Relaxed structures from a DFT study of N at the (10-11)[1-210] symmetric tilt grain boundary in hcp Ru

They can include metastable forms and reference structures, such as a clean host or a free molecule. Learned potentials proposed many of the starting structures, and made any amorphous part.

A bicrystal and its third vector (NRu140), relaxed in r2SCAN:
141
Lattice="6.7603 -4.8633 -0.0036 6.7603 4.8633 0.0036 0 0.0212 28.9426" pbc="T T T"
Ru 6.082 -2.669 -0.005
Ru 4.729 2.194 0.001
Ru 7.434 2.194 0.001
Ru 7.433 -4.1 1.883
Ru 3.378 0.764 1.887
Ru 6.082 0.765 1.885
Ru 8.786 0.764 1.887
Ru 11.491 0.764 1.887
Ru 4.73 -1.522 2.273
Ru 7.434 -1.522 2.273
Ru 10.138 -1.521 2.271
Ru 6.082 3.341 2.276
Ru 8.786 3.342 2.275
Ru 6.082 -3.012 3.972
Ru 8.786 -3.01 3.973
Ru 4.73 1.854 3.976
Ru 7.433 1.854 3.976
Ru 10.138 1.853 3.976
Ru 0.674 -0.394 4.293
Ru 3.379 -0.393 4.291
Ru 6.082 -0.395 4.292
Ru 8.784 -0.393 4.291
Ru 11.49 -0.394 4.293
Ru 4.73 -1.879 6.016
Ru 7.434 -1.879 6.016
Ru 10.137 -1.878 6.013
Ru 6.082 2.987 6.02
Ru 8.787 2.986 6.017
Ru 6.082 -4.124 6.358
Ru 2.027 0.741 6.359
Ru 4.732 0.741 6.362
Ru 7.432 0.741 6.362
Ru 10.137 0.741 6.359
Ru 11.49 -0.753 8.07
Ru 3.378 -0.747 8.058
Ru 6.082 -0.747 8.06
Ru 8.786 -0.747 8.058
Ru 7.434 4.11 8.073
Ru 4.731 -2.997 8.411
Ru 7.433 -2.997 8.411
Ru 3.379 1.872 8.412
Ru 6.082 1.863 8.425
Ru 8.785 1.872 8.412
Ru 2.034 0.382 10.13
Ru 4.722 0.389 10.149
Ru 7.442 0.389 10.149
Ru 10.13 0.382 10.13
Ru 12.842 0.36 10.124
Ru 3.363 -1.856 10.434
Ru 6.082 -1.85 10.393
Ru 8.801 -1.856 10.434
Ru 4.727 2.995 10.476
Ru 7.437 2.995 10.476
Ru 7.492 -3.399 12.117
Ru 11.433 1.464 12.121
Ru 3.36 1.534 12.176
Ru 6.082 1.526 12.188
Ru 8.804 1.533 12.176
Ru 2.044 -0.766 12.579
Ru 4.706 -0.758 12.557
Ru 7.458 -0.758 12.557
Ru 10.12 -0.766 12.579
Ru 6.082 4.08 12.588
N 6.082 -2.205 12.924
Ru 3.349 -2.195 14.538
Ru 8.815 -2.195 14.538
Ru 0.675 0.432 14.482
Ru 3.391 0.425 14.474
Ru 6.082 0.444 14.499
Ru 8.773 0.425 14.474
Ru 11.489 0.432 14.482
Ru 4.729 2.676 14.476
Ru 7.435 2.676 14.476
Ru 6.082 -2.17 14.831
Ru 2.025 -0.725 16.373
Ru 4.704 -0.718 16.428
Ru 7.46 -0.718 16.428
Ru 10.139 -0.724 16.373
Ru 6.082 4.132 16.378
Ru 4.716 -3.324 16.782
Ru 7.448 -3.324 16.782
Ru 3.37 1.565 16.768
Ru 6.082 1.561 16.784
Ru 8.794 1.565 16.768
Ru 3.38 -1.828 18.489
Ru 6.082 -1.82 18.488
Ru 8.784 -1.828 18.489
Ru 4.727 3.038 18.482
Ru 7.437 3.038 18.482
Ru 2.035 0.416 18.813
Ru 4.729 0.425 18.809
Ru 7.435 0.425 18.809
Ru 10.129 0.416 18.813
Ru 12.842 0.416 18.805
Ru 4.73 -2.958 20.523
Ru 7.434 -2.958 20.523
Ru 3.379 1.909 20.531
Ru 6.082 1.913 20.529
Ru 8.785 1.909 20.531
Ru 3.378 -0.71 20.872
Ru 6.082 -0.707 20.871
Ru 8.786 -0.71 20.872
Ru 11.491 -0.712 20.866
Ru 7.434 4.151 20.869
Ru 6.082 -4.082 22.574
Ru 2.026 0.781 22.58
Ru 4.731 0.782 22.58
Ru 7.433 0.782 22.58
Ru 10.138 0.781 22.58
Ru 4.73 -1.838 22.919
Ru 7.434 -1.838 22.919
Ru 10.138 -1.837 22.923
Ru 6.082 3.027 22.926
Ru 8.787 3.026 22.926
Ru 0.674 -0.351 24.644
Ru 3.379 -0.352 24.643
Ru 6.082 -0.353 24.642
Ru 8.785 -0.352 24.643
Ru 11.49 -0.351 24.644
Ru 6.082 -2.969 24.963
Ru 8.786 -2.969 24.962
Ru 4.73 1.895 24.966
Ru 7.434 1.895 24.966
Ru 10.138 1.895 24.966
Ru 4.729 -1.48 26.663
Ru 7.435 -1.48 26.663
Ru 10.138 -1.479 26.662
Ru 6.082 3.383 26.667
Ru 8.786 3.384 26.666
Ru 7.434 -4.057 27.052
Ru 3.378 0.806 27.056
Ru 6.082 0.805 27.055
Ru 8.786 0.806 27.056
Ru 11.49 0.806 27.056
Ru 8.785 -2.648 28.938
Ru 2.025 -0.407 28.939
Ru 4.73 -0.406 28.939
Ru 7.434 -0.406 28.939
Ru 10.138 -0.407 28.939
Ru 12.842 -0.408 28.939
Ru 10.139 2.215 28.941

A bicrystal and its third vector (NRu84), relaxed in r2SCAN:
85
Lattice="4.0562 -4.8633 -0.0063 4.0562 4.8633 0.0063 -0.0001 0.0372 29.0012" pbc="T T T"
Ru 0.676 0.768 1.885
Ru 3.38 0.768 1.885
Ru 6.084 0.768 1.885
Ru 2.028 -1.518 2.266
Ru 4.731 -1.518 2.266
Ru 3.38 3.344 2.272
Ru 3.38 -3.005 3.967
Ru 2.028 1.856 3.972
Ru 4.731 1.856 3.972
Ru 0.675 -0.391 4.286
Ru 3.38 -0.391 4.286
Ru 6.085 -0.391 4.286
Ru 2.028 -1.877 6.011
Ru 4.731 -1.877 6.011
Ru 3.38 2.99 6.018
Ru 2.029 0.744 6.355
Ru 4.73 0.744 6.355
Ru 7.436 0.742 6.36
Ru 3.38 -0.747 8.047
Ru 0.672 -0.745 8.06
Ru 6.088 -0.745 8.06
Ru 4.732 -2.991 8.41
Ru 3.38 1.866 8.414
Ru 6.083 1.872 8.416
Ru 2.031 0.382 10.135
Ru 4.729 0.382 10.135
Ru 7.436 0.375 10.126
Ru 3.38 -1.852 10.391
Ru 6.102 -1.857 10.446
Ru 4.714 3.006 10.453
Ru 4.785 -3.361 12.132
Ru 6.031 1.502 12.138
Ru 3.38 1.522 12.188
Ru 7.436 -0.776 12.624
Ru 1.999 -0.74 12.575
Ru 4.761 -0.74 12.575
N 3.38 -2.217 12.959
Ru 0.682 0.447 14.511
Ru 6.077 0.447 14.511
Ru 3.38 0.459 14.525
Ru 6.108 -2.176 14.568
Ru 4.708 2.688 14.574
Ru 3.38 -2.144 14.865
Ru 7.436 -0.687 16.425
Ru 2.006 -0.678 16.463
Ru 4.753 -0.678 16.463
Ru 4.736 -3.276 16.822
Ru 3.38 1.592 16.825
Ru 6.079 1.587 16.828
Ru 3.38 -1.789 18.541
Ru 6.085 -1.796 18.535
Ru 4.73 3.067 18.541
Ru 2.033 0.447 18.872
Ru 4.726 0.447 18.872
Ru 7.436 0.458 18.857
Ru 4.731 -2.923 20.575
Ru 3.38 1.945 20.587
Ru 6.085 1.94 20.581
Ru 0.674 -0.678 20.92
Ru 3.38 -0.671 20.921
Ru 6.085 -0.678 20.92
Ru 2.027 0.817 22.636
Ru 4.732 0.817 22.636
Ru 7.436 0.815 22.634
Ru 2.029 -1.804 22.973
Ru 4.731 -1.804 22.973
Ru 3.38 3.06 22.979
Ru 0.676 -0.317 24.695
Ru 3.38 -0.318 24.695
Ru 6.084 -0.317 24.695
Ru 3.38 -2.932 25.014
Ru 2.027 1.93 25.022
Ru 4.732 1.93 25.022
Ru 2.029 -1.444 26.715
Ru 4.731 -1.444 26.715
Ru 3.38 3.419 26.721
Ru 0.676 0.842 27.11
Ru 3.38 0.842 27.109
Ru 6.083 0.842 27.11
Ru 3.38 -2.63 28.99
Ru 2.027 -0.388 28.992
Ru 4.732 -0.388 28.992
Ru 7.436 -0.388 28.991
Ru 2.029 2.234 28.998
Ru 4.731 2.234 28.998
